Relaxed structures: Fm-3m CaF2(110) on P2/c GdTaO4(001)

4 cells of CaF2(110) on 3 of GdTaO4(001), with [001] along [010]; the film is strained by +0.6% and +0.5% in the plane and −0.5% along its normal. The learned potential PET-MAD placed the film on the substrate, for up to three pairs of terminations. DFT then relaxed up to 6 Å on each side of the interface, with the rest of the substrate held and the rest of the film rigid, and the same atoms of each slab alone.

The interface (40 Ca, 80 F, 21 Gd, 84 O and 21 Ta atoms), relaxed in r2SCAN+rVV10:
246
Lattice="0 5.4617 0 -15.4229 0 0 0 0 50.4" pbc="T T F"
O -15.173 2.74 6.728
O -10.032 2.74 6.728
O -4.891 2.74 6.728
O -12.047 5.14 6.911
O -6.906 5.14 6.911
O -1.765 5.14 6.911
Gd -13.541 1.294 7.827
Gd -8.4 1.294 7.827
Gd -3.26 1.294 7.827
Ta -10.941 3.945 7.775
Ta -5.8 3.945 7.775
Ta -0.659 3.945 7.775
O -14.756 5.08 8.524
O -9.615 5.08 8.524
O -4.474 5.08 8.524
O -12.261 2.975 8.865
O -7.12 2.975 8.865
O -1.979 2.975 8.865
O -14.933 2.45 9.331
O -9.792 2.45 9.331
O -4.651 2.45 9.331
O -12.327 0.409 9.595
O -7.186 0.409 9.595
O -2.045 0.409 9.595
Ta -11.141 1.624 10.419
Ta -6 1.624 10.419
Ta -0.859 1.624 10.419
Gd -13.729 4.163 10.41
Gd -8.588 4.163 10.41
Gd -3.448 4.163 10.41
O -15.132 0.396 11.218
O -9.991 0.396 11.218
O -4.85 0.396 11.218
O -12.494 2.407 11.634
O -7.353 2.407 11.634
O -2.212 2.407 11.634
O -15.253 3.023 11.838
O -10.112 3.023 11.838
O -4.971 3.023 11.838
O -12.641 5.005 12.26
O -7.5 5.005 12.26
O -2.359 5.005 12.26
Gd -14.03 1.283 13.043
Gd -8.889 1.283 13.043
Gd -3.748 1.283 13.043
Ta -11.46 3.785 13.043
Ta -6.319 3.785 13.043
Ta -1.178 3.785 13.043
O -15.419 5.005 13.825
O -10.278 5.005 13.825
O -5.137 5.005 13.825
O -12.794 3.068 14.32
O -7.653 3.068 14.32
O -2.512 3.068 14.32
O -10.435 2.394 14.41
O -5.294 2.394 14.41
O -0.153 2.394 14.41
O -12.951 0.457 14.905
O -7.81 0.457 14.905
O -2.669 0.457 14.905
Ta -11.769 1.676 15.688
Ta -6.628 1.676 15.688
Ta -1.487 1.676 15.688
Gd -14.34 4.179 15.688
Gd -9.199 4.179 15.688
Gd -4.058 4.179 15.688
O -10.588 0.457 16.47
O -5.447 0.457 16.47
O -0.306 0.457 16.47
O -13.103 2.394 16.965
O -7.962 2.394 16.965
O -2.821 2.394 16.965
O -10.745 3.068 17.055
O -5.604 3.068 17.055
O -0.463 3.068 17.055
O -13.26 5.005 17.55
O -8.119 5.005 17.55
O -2.978 5.005 17.55
Gd -14.649 1.283 18.332
Gd -9.508 1.283 18.332
Gd -4.367 1.283 18.332
Ta -12.079 3.785 18.332
Ta -6.938 3.785 18.332
Ta -1.797 3.785 18.332
O -10.897 5.005 19.115
O -5.756 5.005 19.115
O -0.615 5.005 19.115
O -8.27 3.032 19.555
O -3.13 3.046 19.562
O -13.418 3.055 19.572
O -11.05 2.397 19.717
O -5.893 2.397 19.761
O -0.764 2.372 19.755
O -13.55 0.438 20.195
O -8.383 0.41 20.155
O -3.29 0.438 20.215
Ta -12.363 1.648 20.996
Ta -7.25 1.625 20.966
Ta -2.092 1.637 21
Gd -14.917 4.165 20.988
Gd -9.847 4.168 20.966
Gd -4.656 4.191 20.989
O -11.196 0.448 21.804
O -1.073 0.303 21.898
O -6.149 0.371 21.88
O -8.543 2.488 22.096
O -3.404 2.536 22.108
O -13.703 2.451 22.165
O -0.948 2.905 22.427
O -11.295 3.013 22.405
O -6.066 2.984 22.467
O -8.815 5.114 22.8
O -13.877 5.081 22.862
O -3.639 5.157 23.032
Ta -7.447 4.002 23.419
Ta -2.233 3.957 23.484
Ta -12.641 3.856 23.595
Gd -15.166 1.302 23.723
Gd -4.951 1.389 23.742
Gd -10.004 1.322 23.75
O -11.563 5.139 24.404
O -0.961 4.832 24.485
O -6.471 5.139 24.489
O -3.066 2.826 24.676
O -8.225 2.921 24.681
O -13.796 2.961 24.755
F -11.267 2.595 25.052
F -0.564 1.804 25.773
F -5.466 2.337 25.809
F -9.351 0.379 26.034
Ca -15.173 3.88 26.407
Ca -7.411 4.035 26.541
Ca -11.188 4.326 26.52
Ca -3.746 3.733 26.634
F -13.326 5.221 26.599
F -5.432 5.046 26.835
F -1.765 4.557 27.027
F -9.385 3.36 27.387
F -11.87 2.855 28.156
Ca -9.268 1.294 28.25
F -3.548 2.328 28.291
F -15.138 2.473 28.288
F -7.138 2.552 28.291
F -11.195 0.122 28.424
Ca -1.601 0.932 28.38
Ca -13.281 1.095 28.434
F -7.508 5.345 28.429
Ca -5.478 1.024 28.498
F -15.126 5.207 28.484
F -3.6 5.181 28.595
F -9.392 2.448 30.203
F -1.649 2.368 30.246
Ca -11.3 3.848 30.229
F -13.243 2.415 30.346
F -5.467 2.421 30.327
Ca -15.137 3.769 30.286
Ca -7.472 3.825 30.28
Ca -3.552 3.763 30.337
F -13.199 5.144 30.282
F -5.553 5.115 30.333
F -1.629 5.102 30.334
F -9.363 5.171 30.303
Ca -13.224 1.05 32.196
Ca -9.368 1.05 32.196
Ca -5.512 1.05 32.196
Ca -1.656 1.05 32.196
F -15.152 2.409 32.196
F -11.296 2.409 32.196
F -7.44 2.409 32.196
F -3.584 2.409 32.196
F -15.151 5.152 32.196
F -11.296 5.152 32.196
F -7.44 5.152 32.196
F -3.584 5.152 32.196
F -13.224 2.421 34.106
F -9.368 2.421 34.106
F -5.512 2.421 34.106
F -1.656 2.421 34.106
Ca -15.152 3.78 34.106
Ca -11.296 3.78 34.106
Ca -7.44 3.78 34.106
Ca -3.584 3.78 34.106
F -13.224 5.14 34.106
F -9.368 5.14 34.106
F -5.512 5.14 34.106
F -1.656 5.14 34.106
Ca -13.224 1.05 36.016
Ca -9.368 1.05 36.016
Ca -5.512 1.05 36.016
Ca -1.656 1.05 36.016
F -15.152 2.409 36.016
F -11.296 2.409 36.016
F -7.44 2.409 36.016
F -3.584 2.409 36.016
F -15.151 5.152 36.016
F -11.296 5.152 36.016
F -7.44 5.152 36.016
F -3.584 5.152 36.016
F -13.224 2.421 37.925
F -9.368 2.421 37.925
F -5.512 2.421 37.925
F -1.656 2.421 37.925
Ca -15.152 3.78 37.925
Ca -11.296 3.78 37.925
Ca -7.44 3.78 37.925
Ca -3.584 3.78 37.925
F -13.224 5.14 37.925
F -9.368 5.14 37.925
F -5.512 5.14 37.925
F -1.656 5.14 37.925
Ca -13.223 1.05 39.807
Ca -9.367 1.05 39.807
Ca -5.512 1.05 39.807
Ca -1.656 1.05 39.807
F -15.151 2.412 39.844
F -11.295 2.412 39.844
F -7.439 2.412 39.844
F -3.583 2.412 39.844
F -15.15 5.148 39.845
F -11.295 5.148 39.845
F -7.439 5.148 39.845
F -3.583 5.148 39.845
F -13.221 2.427 41.717
F -9.365 2.427 41.717
F -5.51 2.427 41.717
F -1.654 2.427 41.717
F -13.222 5.133 41.719
F -9.366 5.133 41.719
F -5.51 5.133 41.719
F -1.654 5.133 41.719
Ca -15.15 3.78 41.825
Ca -11.295 3.78 41.825
Ca -7.439 3.78 41.825
Ca -3.583 3.78 41.825
Ca -13.221 1.049 43.482
Ca -9.365 1.049 43.482
Ca -5.51 1.049 43.482
Ca -1.654 1.049 43.482
F -15.148 2.337 43.662
F -11.293 2.337 43.662
F -7.437 2.337 43.662
F -3.581 2.337 43.662
F -15.149 5.223 43.67
F -11.293 5.223 43.67
F -7.437 5.223 43.67
F -3.582 5.223 43.67

The strained slab of Fm-3m CaF2(110) alone (40 Ca and 80 F atoms), relaxed in r2SCAN+rVV10:
120
Lattice="0 5.4617 0 -15.4229 0 0 0 0 30.24" pbc="T T F"
F -13.244 2.461 6.532
F -9.389 2.459 6.531
F -5.533 2.461 6.532
F -1.677 2.459 6.532
F -13.245 5.045 6.534
F -9.389 5.047 6.532
F -5.533 5.045 6.533
F -1.677 5.046 6.532
Ca -15.172 3.753 6.697
Ca -11.316 3.753 6.697
Ca -7.461 3.753 6.697
Ca -3.605 3.753 6.697
Ca -13.245 1.022 8.367
Ca -9.389 1.022 8.367
Ca -5.533 1.022 8.367
Ca -1.678 1.022 8.366
F -15.172 2.377 8.467
F -11.317 2.377 8.467
F -7.461 2.377 8.467
F -3.606 2.377 8.467
F -15.173 5.129 8.468
F -11.317 5.129 8.467
F -7.461 5.129 8.468
F -3.605 5.129 8.467
F -13.245 2.39 10.343
F -9.389 2.39 10.343
F -5.534 2.39 10.343
F -1.678 2.39 10.343
F -13.245 5.115 10.343
F -9.39 5.115 10.343
F -5.534 5.115 10.343
F -1.678 5.115 10.343
Ca -15.173 3.753 10.377
Ca -11.317 3.753 10.377
Ca -7.462 3.753 10.377
Ca -3.606 3.753 10.377
Ca -13.246 1.022 12.256
Ca -9.39 1.022 12.256
Ca -5.534 1.022 12.256
Ca -1.679 1.022 12.256
F -15.174 2.381 12.256
F -11.318 2.381 12.256
F -7.462 2.381 12.256
F -3.607 2.381 12.256
F -15.174 5.124 12.256
F -11.318 5.124 12.256
F -7.462 5.124 12.256
F -3.606 5.124 12.256
F -13.246 2.393 14.166
F -9.39 2.393 14.166
F -5.534 2.393 14.166
F -1.679 2.393 14.166
Ca -15.174 3.752 14.166
Ca -11.318 3.752 14.166
Ca -7.462 3.752 14.166
Ca -3.607 3.752 14.166
F -13.246 5.112 14.166
F -9.39 5.112 14.166
F -5.534 5.112 14.166
F -1.679 5.112 14.166
Ca -13.246 1.022 16.075
Ca -9.39 1.022 16.075
Ca -5.534 1.022 16.075
Ca -1.679 1.022 16.075
F -15.174 2.381 16.076
F -11.318 2.381 16.076
F -7.462 2.381 16.076
F -3.607 2.381 16.076
F -15.174 5.124 16.075
F -11.318 5.124 16.075
F -7.462 5.124 16.075
F -3.606 5.124 16.075
F -13.246 2.393 17.985
F -9.39 2.393 17.985
F -5.534 2.393 17.985
F -1.679 2.393 17.985
Ca -15.174 3.752 17.985
Ca -11.318 3.752 17.985
Ca -7.462 3.752 17.985
Ca -3.607 3.752 17.985
F -13.246 5.112 17.985
F -9.39 5.112 17.985
F -5.534 5.112 17.985
F -1.679 5.112 17.985
Ca -13.245 1.022 19.867
Ca -9.39 1.022 19.867
Ca -5.534 1.022 19.867
Ca -1.678 1.022 19.867
F -15.173 2.384 19.904
F -11.317 2.384 19.904
F -7.461 2.384 19.904
F -3.606 2.384 19.904
F -15.172 5.12 19.905
F -11.317 5.12 19.905
F -7.461 5.12 19.905
F -3.605 5.12 19.905
F -13.243 2.4 21.777
F -9.388 2.4 21.777
F -5.532 2.4 21.777
F -1.676 2.4 21.777
F -13.244 5.105 21.778
F -9.388 5.105 21.778
F -5.532 5.105 21.778
F -1.677 5.105 21.778
Ca -15.172 3.752 21.884
Ca -11.317 3.752 21.884
Ca -7.461 3.752 21.884
Ca -3.605 3.752 21.884
Ca -13.243 1.021 23.542
Ca -9.387 1.021 23.542
Ca -5.532 1.021 23.542
Ca -1.676 1.021 23.542
F -15.17 2.309 23.722
F -11.315 2.309 23.722
F -7.459 2.309 23.722
F -3.603 2.309 23.722
F -15.171 5.196 23.73
F -11.316 5.196 23.73
F -7.46 5.196 23.73
F -3.604 5.196 23.73
